Relaxed point defects in InGa3Te4 (Pm)

Each is one defect in a periodic cell, named by the atoms that it adds and removes. Nearby atoms may have rearranged, and its site needn't be the most stable one. Unless it was free, the lattice is the bulk crystal's, which may come from another functional.

One Te vacancy (Ga27In9Te35, charge -1, atomic moments summing to 0.6 μB), relaxed in r2SCAN+rVV10:
71
Lattice="2.4023 0 -10.374 0 -12.4084 0 -17.7916 0 -0.1231" pbc="T T T"
Ga -9.629 -0.006 -10.327
Ga -0.24 -10.349 -9.639
Ga -9.175 -8.245 -9.555
Ga -0.258 -6.199 -9.644
Ga -9.166 -4.171 -9.552
Ga -0.244 -2.058 -9.64
Te -7.889 -10.476 -8.928
Te -7.88 -1.941 -8.923
Te 1.261 -8.269 -8.839
Te 1.265 -4.133 -8.838
Te 1.276 -0.002 -8.791
Te -4.03 0 -8.687
Te -4.022 -8.29 -8.641
Te -12.964 -6.21 -8.555
Te -7.677 -6.211 -8.625
Te -4.031 -4.123 -8.644
Ga -11.289 -0.004 -8.479
Ga -2.329 -10.355 -8.396
Te -13.025 -10.308 -8.435
Ga -2.336 -6.202 -8.382
Te -13.018 -2.112 -8.431
Ga -2.334 -2.059 -8.397
Ga -11.285 -8.282 -8.337
Ga -11.28 -4.14 -8.339
Ga -8.701 -10.398 -6.377
Ga -8.701 -2.02 -6.378
Ga -8.724 -6.211 -6.166
In 0.342 -8.313 -6.122
In 0.346 -4.094 -6.119
In 0.318 -0.005 -6.086
Te -10.399 -0.004 -5.935
Te -1.626 -10.346 -5.827
Te -10.352 -8.311 -5.832
Te -1.557 -6.205 -5.82
Te -10.351 -4.109 -5.833
Te -1.629 -2.069 -5.828
Te -4.859 -0.002 -4.764
Te -4.879 -8.264 -4.734
Te -4.884 -4.147 -4.74
Te -13.625 -6.199 -4.629
In -6.815 -10.35 -4.543
In -6.818 -2.061 -4.543
In -6.818 -6.209 -4.401
Te -13.508 -10.426 -4.319
In -15.449 -8.356 -4.303
In -15.444 -4.038 -4.297
Te -13.492 -1.974 -4.303
In -15.509 -0.004 -4.234
Ga -4.176 -8.282 -2.17
Ga -4.183 -4.125 -2.175
Ga -4.166 -0.003 -2.194
Ga -13.002 -6.206 -2.044
Te -2.47 -10.343 -1.921
Te -2.492 -6.202 -1.924
Te -2.47 -2.07 -1.924
Te -7.795 -10.361 -1.808
Te -11.323 -8.273 -1.794
Te -11.317 -4.144 -1.791
Te -7.802 -2.056 -1.805
Ga -12.878 -10.502 -1.663
Te -16.641 -8.261 -1.699
Te -7.765 -6.214 -1.685
Te -16.63 -4.154 -1.694
Ga -12.867 -1.91 -1.647
Te -16.633 -0.008 -1.599
Ga -6.27 -0.007 -0.981
Ga -6.266 -8.311 -0.931
Ga -6.275 -4.11 -0.934
Ga -15.126 -6.213 -0.84
Ga -15.163 -10.308 -0.724
Ga -15.155 -2.11 -0.72

One Te vacancy (Ga27In9Te35, charge -3, atomic moments summing to 0.6 μB), relaxed in r2SCAN+rVV10:
71
Lattice="2.4023 0 -10.374 0 -12.4084 0 -17.7916 0 -0.1231" pbc="T T T"
Ga -9.272 -12.366 -9.591
Ga -0.24 -10.326 -9.643
Ga -9.284 -8.335 -9.624
Ga -0.292 -6.225 -9.617
Ga -9.187 -4.131 -9.564
Ga -0.278 -2.039 -9.618
Te 1.243 -8.256 -8.872
Te 1.244 -12.404 -8.848
Te 1.203 -4.137 -8.81
Te -7.759 -10.341 -8.66
Te -4.027 -12.381 -8.61
Te -4.034 -8.289 -8.625
Te -12.973 -6.213 -8.646
Te -7.797 -6.236 -8.648
Te -4.061 -4.117 -8.643
Te -12.966 -2.079 -8.624
Te -7.781 -2.048 -8.621
Ga -2.376 -6.195 -8.359
Ga -11.303 -4.147 -8.383
Ga -11.361 -12.355 -8.326
Te -13.096 -10.342 -8.316
Ga -2.284 -10.329 -8.325
Ga -11.356 -8.335 -8.329
Ga -2.352 -2.051 -8.346
Ga -8.77 -10.341 -6.177
Ga -8.8 -6.202 -6.168
Ga -8.809 -2.068 -6.156
In 0.203 -4.141 -6.094
In 0.466 -12.402 -5.981
In 0.46 -8.104 -5.966
Te -10.469 -12.382 -5.794
Te -1.544 -10.29 -5.816
Te -10.459 -8.294 -5.797
Te -1.767 -6.161 -5.81
Te -10.485 -4.139 -5.833
Te -1.666 -2.026 -5.805
Te -4.952 -8.273 -4.724
Te -13.582 -6.263 -4.69
Te -4.957 -4.122 -4.72
Te -13.607 -1.974 -4.677
Te -4.956 -0.012 -4.721
In -15.067 -8.863 -4.46
In -6.868 -10.345 -4.397
In -6.876 -6.201 -4.402
In -15.454 -4.146 -4.436
In -6.898 -2.071 -4.383
In -15.146 -11.854 -4.282
Ga -13.103 -10.438 -2.494
Ga -4.187 -12.399 -2.17
Ga -4.177 -8.284 -2.172
Ga -4.185 -4.127 -2.169
Ga -12.96 -6.238 -2.12
Ga -12.96 -2.054 -2.106
Te -2.485 -10.346 -1.952
Te -2.507 -6.198 -1.913
Te -2.496 -2.059 -1.915
Te -16.456 -8.37 -1.799
Te -11.304 -8.299 -1.831
Te -16.551 -4.148 -1.772
Te -11.297 -4.147 -1.816
Te -11.25 -0.043 -1.786
Te -16.53 -12.362 -1.704
Te -7.782 -10.344 -1.673
Te -7.776 -6.209 -1.675
Te -7.793 -2.069 -1.658
Ga -15.096 -6.272 -0.96
Ga -6.244 -8.279 -0.891
Ga -6.254 -4.131 -0.902
Ga -15.1 -2.034 -0.934
Ga -6.25 -0.003 -0.879
Ga -14.863 -10.357 -0.683

One interstitial In atom (Ga27In10Te36, charge +1), relaxed in r2SCAN+rVV10:
73
Lattice="2.4023 0 -10.374 0 -12.4084 0 -17.7916 0 -0.1231" pbc="T T T"
Ga -0.285 -10.34 -9.571
Ga -9.123 -8.266 -9.584
Ga -0.289 -6.193 -9.648
Ga -9.109 -4.132 -9.579
Ga -0.284 -2.07 -9.65
Ga -9.122 0.001 -9.585
Te 1.253 -12.406 -8.856
Te 1.244 -8.27 -8.851
Te 1.236 -4.133 -8.832
Te -7.671 -10.338 -8.684
Te -4.091 -8.255 -8.655
Te -7.658 -6.205 -8.682
Te -7.657 -2.062 -8.682
Te -4.09 -0.028 -8.655
Te -12.908 -10.346 -8.587
Te -12.898 -6.192 -8.554
Te -4.066 -4.139 -8.649
Te -12.899 -2.086 -8.552
Ga -2.457 -10.346 -8.503
Ga -11.221 -8.273 -8.364
Ga -2.38 -6.202 -8.407
Ga -2.376 -2.078 -8.41
Ga -11.221 -0.007 -8.364
Ga -11.198 -4.138 -8.333
Ga -8.705 -10.343 -6.204
In 0.246 -8.247 -6.178
Ga -8.701 -6.207 -6.213
Ga -8.7 -2.061 -6.211
In 0.248 -0.032 -6.182
In 0.242 -4.139 -6.146
Te -1.706 -10.343 -5.954
Te -10.377 -8.272 -5.844
Te -1.678 -6.207 -5.835
Te -10.358 -4.135 -5.822
Te -1.679 -2.072 -5.839
Te -10.382 -0.002 -5.841
Te -13.611 -10.339 -4.677
Te -4.906 -8.261 -4.742
Te -13.576 -6.17 -4.656
Te -4.894 -4.136 -4.743
Te -13.578 -2.1 -4.661
Te -4.9 -0.003 -4.749
In -6.817 -10.34 -4.425
In -15.49 -8.23 -4.405
In -6.828 -6.191 -4.429
In -15.536 -4.136 -4.368
In -6.82 -2.076 -4.434
In -15.49 -0.041 -4.405
In -0.084 -10.349 -3.281
Ga -4.276 -8.148 -2.179
Ga -4.187 -4.135 -2.182
Ga -4.268 -0.115 -2.184
Ga -12.914 -10.34 -2.109
Ga -12.898 -6.179 -2.085
Ga -12.896 -2.094 -2.092
Te -2.478 -6.197 -1.926
Te -2.477 -2.071 -1.927
Te -2.74 -10.333 -1.844
Te -11.248 -8.267 -1.847
Te -11.198 -4.139 -1.837
Te -11.249 -0.002 -1.849
Te -7.793 -10.347 -1.726
Te -16.435 -8.198 -1.657
Te -7.828 -6.181 -1.735
Te -16.558 -4.138 -1.688
Te -7.817 -2.097 -1.741
Te -16.435 -0.088 -1.658
Ga -6.341 -8.243 -0.925
Ga -6.276 -4.142 -0.928
Ga -6.332 -0.035 -0.925
Ga -14.985 -10.349 -0.845
Ga -14.966 -6.099 -0.803
Ga -14.958 -2.183 -0.8

One interstitial In atom (Ga27In10Te36, charge +3), relaxed in r2SCAN+rVV10:
73
Lattice="2.4023 0 -10.374 0 -12.4084 0 -17.7916 0 -0.1231" pbc="T T T"
Ga -9.1 -12.397 -9.586
Ga -9.087 -8.253 -9.576
Ga -0.336 -6.221 -9.622
Ga -9.085 -4.135 -9.595
Ga -0.333 -10.351 -9.505
Ga -0.308 -2.079 -9.512
Te 1.221 -8.281 -8.863
Te 1.216 -4.163 -8.859
Te 1.269 -0.008 -8.918
Te -12.882 -10.316 -8.66
Te -7.664 -10.332 -8.655
Te -12.888 -6.195 -8.658
Te -7.635 -6.194 -8.659
Te -12.891 -2.076 -8.656
Te -7.661 -2.059 -8.662
Te -4.082 -4.16 -8.604
Te -4.113 -8.283 -8.549
Te -4.145 -0.018 -8.517
Ga -11.205 -8.25 -8.386
Ga -11.206 -4.138 -8.396
Ga -11.226 0.001 -8.409
Ga -2.458 -10.369 -8.313
Ga -2.394 -6.235 -8.325
Ga -2.455 -2.071 -8.346
Ga -8.762 -10.341 -6.207
Ga -8.751 -6.2 -6.221
Ga -8.757 -2.055 -6.214
In 0.356 -0.015 -6.224
In 0.305 -8.232 -6.145
In 0.291 -4.197 -6.144
Te -10.428 -12.407 -5.872
Te -10.409 -8.261 -5.854
Te -10.404 -4.135 -5.866
Te -1.602 -10.352 -5.776
Te -1.669 -6.221 -5.77
Te -1.605 -2.076 -5.814
Te -4.979 -12.401 -4.652
Te -13.505 -10.301 -4.747
Te -4.968 -8.283 -4.716
Te -13.524 -6.184 -4.722
Te -4.97 -4.128 -4.743
Te -13.504 -2.099 -4.737
In -15.346 0.001 -4.49
In -6.919 -10.332 -4.39
In -15.431 -8.245 -4.429
In -6.892 -6.211 -4.431
In -15.449 -4.14 -4.422
In -6.908 -2.071 -4.405
In -1.079 -0.027 -3.241
Ga -12.877 -10.334 -2.17
Ga -4.374 -8.191 -2.161
Ga -4.368 -4.248 -2.198
Ga -12.861 -2.093 -2.157
Ga -4.523 -12.39 -2.057
Ga -12.926 -6.179 -2.131
Te -11.233 -12.406 -1.85
Te -2.612 -6.215 -1.897
Te -11.196 -4.156 -1.854
Te -16.295 -12.397 -1.765
Te -2.792 -10.363 -1.786
Te -16.533 -8.256 -1.783
Te -11.244 -8.239 -1.837
Te -16.562 -4.122 -1.779
Te -2.839 -2.06 -1.788
Te -7.945 -10.31 -1.678
Te -7.867 -6.238 -1.696
Te -7.924 -2.109 -1.692
Ga -14.959 -10.21 -0.901
Ga -15.052 -6.18 -0.928
Ga -6.431 -4.147 -0.864
Ga -14.953 -2.181 -0.904
Ga -6.415 -8.308 -0.814
Ga -6.569 -0.002 -0.79

One interstitial In atom (Ga27In10Te36, charge -1), relaxed in r2SCAN+rVV10:
73
Lattice="2.4023 0 -10.374 0 -12.4084 0 -17.7916 0 -0.1231" pbc="T T T"
Ga -0.228 -1.997 -9.722
Ga -9.126 -8.307 -9.566
Ga -0.284 -6.148 -9.611
Ga -9.131 -0.047 -9.552
Ga -0.23 -10.39 -9.466
Ga -9.115 -4.232 -9.527
Te 1.44 -0.025 -9.155
Te 1.259 -4.079 -8.873
Te 1.188 -8.236 -8.738
Te -4.066 -12.37 -8.637
Te -12.92 -10.391 -8.572
Te -7.684 -10.38 -8.642
Te -4.011 -8.202 -8.628
Te -12.93 -6.253 -8.582
Te -7.642 -6.272 -8.61
Te -3.981 -4.019 -8.579
Te -12.888 -2.141 -8.578
Te -7.701 -2.128 -8.62
Ga -11.238 -8.317 -8.363
Ga -2.27 -1.937 -8.393
Ga -2.376 -10.321 -8.289
Ga -2.342 -6.112 -8.332
Ga -11.226 -4.209 -8.33
Ga -11.235 -0.043 -8.348
In 0.479 -11.735 -6.445
Ga -8.73 -10.353 -6.165
Ga -8.748 -6.233 -6.157
In 0.3 -3.878 -6.168
In 0.071 -8.312 -6.083
Ga -8.76 -2.112 -6.147
Te -1.437 -1.674 -5.914
Te -10.429 -8.311 -5.836
Te -1.613 -5.981 -5.788
Te -10.429 -4.195 -5.804
Te -10.402 -0.018 -5.821
Te -2.257 -9.985 -5.678
Te -4.976 -12.401 -4.737
Te -13.624 -10.486 -4.653
Te -5.022 -8.133 -4.719
Te -13.659 -6.353 -4.664
Te -4.974 -4.119 -4.703
Te -13.29 -2.28 -4.645
In -15.475 -0.407 -4.62
In -6.839 -10.287 -4.393
In -15.584 -8.455 -4.391
In -15.432 -4.145 -4.448
In -6.883 -2.065 -4.364
In -6.962 -6.146 -4.294
In -0.146 -10.667 -3.546
Ga -4.31 -8.103 -2.173
Ga -4.211 -4.093 -2.17
Ga -4.269 -0.046 -2.181
Ga -12.954 -10.428 -2.11
Ga -12.955 -6.291 -2.095
Ga -12.843 -2.185 -2.065
Te -2.504 -2.04 -2.014
Te -2.506 -6.157 -1.9
Te -2.772 -10.257 -1.779
Te -11.27 -8.346 -1.828
Te -11.211 -4.27 -1.775
Te -16.512 -4.201 -1.762
Te -16.342 -0.18 -1.758
Te -11.236 -0.055 -1.799
Te -7.784 -10.282 -1.688
Te -7.832 -2.048 -1.659
Te -16.537 -8.339 -1.648
Te -7.859 -6.109 -1.575
Ga -6.316 -12.385 -0.896
Ga -6.334 -8.168 -0.876
Ga -15.044 -6.246 -0.853
Ga -6.258 -4.072 -0.851
Ga -15.029 -10.441 -0.849
Ga -14.939 -2.234 -0.844

One interstitial In atom (Ga27In10Te36, charge -3), loosely relaxed in r2SCAN+rVV10:
73
Lattice="2.4023 0 -10.374 0 -12.4084 0 -17.7916 0 -0.1231" pbc="T T T"
Ga -9.089 -4.102 -9.654
Ga -9.052 -8.193 -9.645
Ga -9.061 -0.03 -9.624
Ga -0.332 -10.36 -9.498
Ga -0.386 -6.216 -9.517
Ga -0.387 -2.105 -9.536
Te -12.601 -10.323 -8.763
Te -7.537 -6.141 -8.832
Te -7.543 -2.074 -8.84
Te -7.675 -10.318 -8.707
Te 1.095 -8.254 -8.665
Te -4.225 -4.168 -8.69
Te 1.117 -4.157 -8.675
Te -4.133 -12.402 -8.633
Te -4.128 -8.304 -8.636
Te 1.067 -0.068 -8.618
Te -12.854 -6.164 -8.547
Te -12.868 -2.077 -8.527
Ga -11.092 -8.15 -8.366
Ga -11.146 -4.113 -8.354
Ga -2.525 -2.122 -8.381
Ga -2.417 -10.358 -8.261
Ga -2.506 -6.193 -8.33
Ga -11.104 -0.086 -8.348
In -15.095 -10.374 -6.715
Ga -8.514 -6.111 -6.338
Ga -8.543 -2.005 -6.319
Ga -8.677 -10.315 -6.213
In 0.029 -4.143 -5.985
Te -10.193 -8.113 -5.874
Te -10.228 -4.092 -5.881
In 0.177 -8.146 -5.816
Te -1.943 -6.17 -5.764
Te -1.979 -2.157 -5.829
In 0.116 -0.193 -5.774
Te -10.298 -0.034 -5.823
Te -1.759 -10.352 -5.738
Te -12.619 -10.268 -4.978
Te -4.872 -8.328 -4.682
Te -13.734 -6.192 -4.676
Te -4.82 -4.187 -4.67
Te -4.874 -0.032 -4.661
Te -13.803 -1.931 -4.632
In -6.75 -6.219 -4.454
In -6.797 -10.389 -4.424
In -6.766 -2.157 -4.439
In -15.615 -4.096 -4.338
In -15.402 -8.672 -4.169
In -15.543 -11.912 -4.11
Ga -13.085 -10.333 -2.419
Ga -4.196 -8.299 -2.112
Ga -13.059 -6.196 -2.143
Ga -4.203 -4.155 -2.106
Ga -13.077 -2.017 -2.114
Ga -4.198 -0.025 -2.102
Te -11.361 -12.388 -1.864
Te -11.364 -8.257 -1.886
Te -11.39 -4.105 -1.911
Te -2.517 -10.365 -1.799
Te -7.813 -6.239 -1.789
Te -2.53 -6.218 -1.8
Te -7.815 -2.082 -1.756
Te -2.51 -2.095 -1.821
Te -7.811 -10.365 -1.736
Te -16.624 -4.139 -1.632
Te -16.757 -8.22 -1.526
Te -16.809 -0.069 -1.467
Ga -15.203 -10.359 -1.127
Ga -6.309 -8.296 -0.907
Ga -15.127 -6.234 -0.851
Ga -6.337 -4.162 -0.935
Ga -6.312 -0.03 -0.897
Ga -15.151 -2.038 -0.83

One interstitial In atom (Ga27In10Te36, charge +2, atomic moments summing to 0.7 μB), relaxed in r2SCAN+rVV10:
73
Lattice="2.4023 0 -10.374 0 -12.4084 0 -17.7916 0 -0.1231" pbc="T T T"
Ga -9.111 -12.399 -9.593
Ga -9.099 -8.257 -9.592
Ga -0.335 -6.215 -9.634
Ga -9.095 -4.134 -9.604
Ga -0.324 -10.346 -9.524
Ga -0.316 -2.084 -9.525
Te 1.221 -8.272 -8.859
Te 1.219 -4.159 -8.855
Te 1.267 -0.01 -8.924
Te -7.667 -10.334 -8.668
Te -7.647 -6.194 -8.67
Te -7.665 -2.059 -8.669
Te -12.895 -10.32 -8.641
Te -4.109 -8.282 -8.565
Te -12.906 -6.198 -8.649
Te -4.091 -4.158 -8.592
Te -12.897 -2.082 -8.636
Te -4.146 -0.011 -8.521
Ga -11.229 -12.407 -8.409
Ga -2.451 -10.364 -8.351
Ga -11.213 -8.251 -8.398
Ga -11.21 -4.147 -8.402
Ga -2.454 -2.068 -8.367
Ga -2.397 -6.228 -8.348
Ga -8.748 -10.344 -6.21
In 0.291 -8.227 -6.152
Ga -8.74 -6.2 -6.221
Ga -8.748 -2.055 -6.212
In 0.345 -0.013 -6.236
In 0.282 -4.193 -6.149
Te -10.425 -12.405 -5.874
Te -10.403 -8.264 -5.869
Te -10.404 -4.137 -5.872
Te -1.61 -10.338 -5.818
Te -1.679 -6.214 -5.79
Te -1.618 -2.084 -5.835
Te -13.534 -10.304 -4.72
Te -4.968 -8.278 -4.701
Te -13.551 -6.19 -4.709
Te -4.974 -4.135 -4.723
Te -13.529 -2.1 -4.714
Te -4.967 -12.406 -4.642
In -15.377 -0.001 -4.47
In -6.905 -10.338 -4.383
In -15.464 -8.248 -4.414
In -6.898 -6.212 -4.41
In -15.473 -4.142 -4.412
In -6.901 -2.069 -4.39
In -1.067 -0.014 -3.287
Ga -4.36 -4.249 -2.17
Ga -12.881 -10.317 -2.146
Ga -4.359 -8.179 -2.141
Ga -12.929 -6.185 -2.123
Ga -12.871 -2.096 -2.136
Ga -4.457 -12.399 -2.048
Te -11.245 -12.404 -1.858
Te -11.235 -8.238 -1.854
Te -2.579 -6.209 -1.908
Te -11.203 -4.156 -1.864
Te -2.75 -10.328 -1.798
Te -16.555 -8.266 -1.764
Te -16.569 -4.128 -1.764
Te -2.783 -2.09 -1.796
Te -16.296 -12.406 -1.733
Te -7.918 -10.326 -1.674
Te -7.887 -6.226 -1.689
Te -7.907 -2.102 -1.682
Ga -14.959 -10.217 -0.886
Ga -15.055 -6.191 -0.923
Ga -6.416 -4.156 -0.858
Ga -14.954 -2.188 -0.884
Ga -6.409 -8.288 -0.836
Ga -6.512 -0.007 -0.796

One interstitial In atom (Ga27In10Te36, charge -2, atomic moments summing to 0.6 μB), loosely relaxed in r2SCAN+rVV10:
73
Lattice="2.4023 0 -10.374 0 -12.4084 0 -17.7916 0 -0.1231" pbc="T T T"
Ga -9.104 -4.109 -9.658
Ga -9.043 -8.201 -9.63
Ga -0.387 -6.187 -9.554
Ga -0.387 -2.12 -9.566
Ga -9.044 -0.029 -9.621
Ga -0.339 -10.357 -9.531
Te -12.567 -10.329 -8.751
Te -7.555 -6.14 -8.799
Te -7.553 -2.086 -8.807
Te -7.662 -10.321 -8.698
Te 1.092 -8.241 -8.702
Te -4.196 -4.16 -8.666
Te 1.136 -4.151 -8.698
Te 1.083 -0.067 -8.678
Te -4.121 -8.296 -8.624
Te -4.127 -0.003 -8.626
Te -12.868 -6.173 -8.527
Te -12.874 -2.068 -8.509
Ga -11.085 -8.138 -8.353
Ga -11.162 -4.117 -8.357
Ga -2.498 -2.113 -8.366
Ga -2.424 -10.358 -8.29
Ga -2.487 -6.194 -8.333
Ga -11.085 -0.102 -8.345
In -15.103 -10.362 -6.847
Ga -8.546 -6.14 -6.304
Ga -8.551 -2.059 -6.297
Ga -8.669 -10.322 -6.205
In 0.082 -4.146 -6.004
In 0.168 -8.174 -5.899
Te -10.258 -4.111 -5.873
In 0.122 -0.137 -5.883
Te -1.761 -10.342 -5.758
Te -10.227 -8.151 -5.849
Te -1.888 -6.176 -5.769
Te -1.912 -2.144 -5.808
Te -10.268 -0.058 -5.83
Te -12.734 -10.305 -4.952
Te -4.872 -8.303 -4.675
Te -4.836 -4.166 -4.674
Te -4.865 -0.014 -4.672
Te -13.827 -6.297 -4.625
Te -13.846 -1.892 -4.616
In -6.79 -10.367 -4.416
In -6.758 -6.207 -4.437
In -6.756 -2.118 -4.432
In -15.609 -4.105 -4.311
In -15.545 -8.76 -4.162
In -15.626 -11.886 -4.141
Ga -13.029 -10.331 -2.36
Ga -4.198 -8.289 -2.106
Ga -13.063 -6.213 -2.114
Ga -4.201 -4.147 -2.11
Ga -13.078 -2.009 -2.106
Ga -4.197 -0.017 -2.105
Te -11.335 -12.399 -1.86
Te -11.337 -8.249 -1.87
Te -11.403 -4.107 -1.925
Te -2.514 -10.356 -1.824
Te -7.813 -6.226 -1.77
Te -2.522 -6.209 -1.828
Te -7.81 -2.085 -1.757
Te -2.507 -2.087 -1.838
Te -7.806 -10.36 -1.726
Te -16.626 -4.126 -1.612
Te -16.735 -8.229 -1.514
Te -16.764 -0.037 -1.486
Ga -15.157 -10.343 -1.089
Ga -6.309 -8.286 -0.897
Ga -6.325 -4.159 -0.922
Ga -6.308 -0.027 -0.895
Ga -15.129 -6.219 -0.826
Ga -15.14 -2.035 -0.807

One interstitial Ga atom (Ga28In9Te36, charge +3), relaxed in r2SCAN+rVV10:
73
Lattice="2.4023 0 -10.374 0 -12.4084 0 -17.7916 0 -0.1231" pbc="T T T"
Ga -9.109 -12.398 -9.572
Ga -9.122 -8.249 -9.568
Ga -0.322 -6.214 -9.615
Ga -9.115 -4.135 -9.576
Ga -0.379 -10.292 -9.507
Ga -0.395 -2.14 -9.496
Te 1.226 -0.02 -8.852
Te 1.225 -8.277 -8.833
Te 1.216 -4.151 -8.823
Te -7.675 -10.322 -8.664
Te -7.647 -6.196 -8.676
Te -7.664 -2.063 -8.674
Te -12.901 -10.328 -8.604
Te -4.101 -8.281 -8.565
Te -12.937 -6.197 -8.589
Te -4.1 -4.162 -8.571
Te -12.908 -2.071 -8.599
Te -4.164 -0.01 -8.539
Ga -11.224 -8.238 -8.354
Ga -11.223 -4.157 -8.363
Ga -11.22 0 -8.382
Ga -2.475 -10.375 -8.295
Ga -2.392 -6.223 -8.348
Ga -2.488 -2.059 -8.284
Ga -8.75 -10.334 -6.209
Ga -8.725 -6.199 -6.23
Ga -8.733 -2.064 -6.217
In 0.262 -8.263 -6.133
In 0.243 -4.171 -6.126
In 0.143 -0.026 -5.972
Te -1.674 -10.332 -5.752
Te -10.391 -8.25 -5.829
Te -1.678 -6.225 -5.794
Te -10.383 -4.142 -5.843
Te -10.406 -0.003 -5.85
Te -1.697 -2.107 -5.737
In -15.3 -12.404 -4.657
Te -4.941 -12.404 -4.682
Te -13.518 -10.267 -4.72
Te -4.902 -8.302 -4.737
Te -13.589 -6.185 -4.675
Te -4.896 -4.124 -4.747
Te -13.522 -2.133 -4.7
In -6.822 -6.211 -4.468
In -6.883 -10.342 -4.41
In -15.495 -8.247 -4.393
In -15.516 -4.139 -4.385
In -6.864 -2.076 -4.418
Ga -4.316 -8.125 -2.189
Ga -4.305 -4.307 -2.198
Ga -4.405 -12.405 -2.112
Ga -12.86 -10.319 -2.135
Ga -12.954 -6.177 -2.094
Ga -12.851 -2.101 -2.119
Te -2.499 -6.219 -1.904
Te -16.157 -12.391 -1.834
Te -11.237 -12.405 -1.844
Te -2.605 -10.407 -1.82
Te -11.238 -8.219 -1.83
Te -11.203 -4.17 -1.839
Te -2.642 -2.028 -1.811
Te -7.878 -10.332 -1.691
Te -16.554 -8.255 -1.729
Te -7.7 -6.23 -1.693
Te -16.585 -4.122 -1.724
Te -7.855 -2.103 -1.697
Ga -0.929 -0.028 -1.209
Ga -15.06 -6.181 -0.859
Ga -14.926 -10.147 -0.83
Ga -6.334 -8.366 -0.814
Ga -6.335 -4.086 -0.821
Ga -14.924 -2.249 -0.83
Ga -6.448 -0.007 -0.822

One interstitial Ga atom (Ga28In9Te36, charge -1), loosely relaxed in r2SCAN+rVV10:
73
Lattice="2.4023 0 -10.374 0 -12.4084 0 -17.7916 0 -0.1231" pbc="T T T"
Ga -0.227 -2.028 -9.721
Ga -9.122 -8.307 -9.569
Ga -0.269 -6.168 -9.634
Ga -9.116 -0.032 -9.558
Ga -0.236 -10.384 -9.52
Ga -9.107 -4.216 -9.533
Te 1.401 -0.03 -9.065
Te 1.277 -4.101 -8.893
Te -4.051 -12.386 -8.655
Te -7.66 -10.364 -8.655
Te 1.204 -8.254 -8.747
Te -12.92 -10.384 -8.58
Te -4.008 -8.207 -8.64
Te -7.639 -6.265 -8.623
Te -12.918 -6.233 -8.594
Te -3.994 -4.047 -8.591
Te -12.89 -2.109 -8.604
Te -7.683 -2.115 -8.633
Ga -11.235 -8.312 -8.369
Ga -2.331 -6.123 -8.358
Ga -11.226 -4.178 -8.359
Ga -2.279 -1.973 -8.405
Ga -11.224 -0.029 -8.359
Ga -2.373 -10.326 -8.33
In 0.468 -11.859 -6.374
Ga -8.711 -10.344 -6.181
Ga -8.732 -6.229 -6.175
In 0.319 -3.899 -6.188
Ga -8.741 -2.101 -6.162
In 0.084 -8.285 -6.104
Te -1.477 -1.739 -5.915
Te -10.412 -8.303 -5.843
Te -1.609 -5.99 -5.812
Te -10.41 -4.19 -5.834
Te -10.388 -0.009 -5.83
Te -2.215 -9.981 -5.706
Te -4.955 -12.398 -4.735
Te -5.01 -8.143 -4.7
Te -13.667 -6.371 -4.664
Te -4.957 -4.128 -4.72
Te -13.655 -10.504 -4.65
Te -13.258 -2.293 -4.633
In -15.476 -0.464 -4.595
In -15.415 -4.144 -4.46
In -6.83 -10.294 -4.393
In -15.605 -8.461 -4.371
In -6.869 -2.072 -4.366
In -6.949 -6.143 -4.309
Ga -0.067 -10.57 -3.84
Ga -4.244 -8.171 -2.161
Ga -4.194 -4.11 -2.181
Ga -4.208 -0.03 -2.185
Ga -12.973 -10.413 -2.108
Ga -12.971 -6.271 -2.09
Ga -12.873 -2.156 -2.054
Te -2.478 -2.06 -2.009
Te -2.486 -6.173 -1.917
Te -2.641 -10.291 -1.833
Te -11.284 -8.329 -1.834
Te -16.53 -4.163 -1.784
Te -11.227 -4.243 -1.775
Te -16.464 -0.089 -1.799
Te -11.246 -0.038 -1.805
Te -7.769 -10.298 -1.685
Te -16.57 -8.317 -1.651
Te -7.801 -2.057 -1.658
Te -7.829 -6.13 -1.594
Ga -6.27 -12.389 -0.916
Ga -15.064 -10.416 -0.866
Ga -6.292 -8.196 -0.889
Ga -15.075 -6.225 -0.875
Ga -6.238 -4.092 -0.856
Ga -15.014 -2.136 -0.893
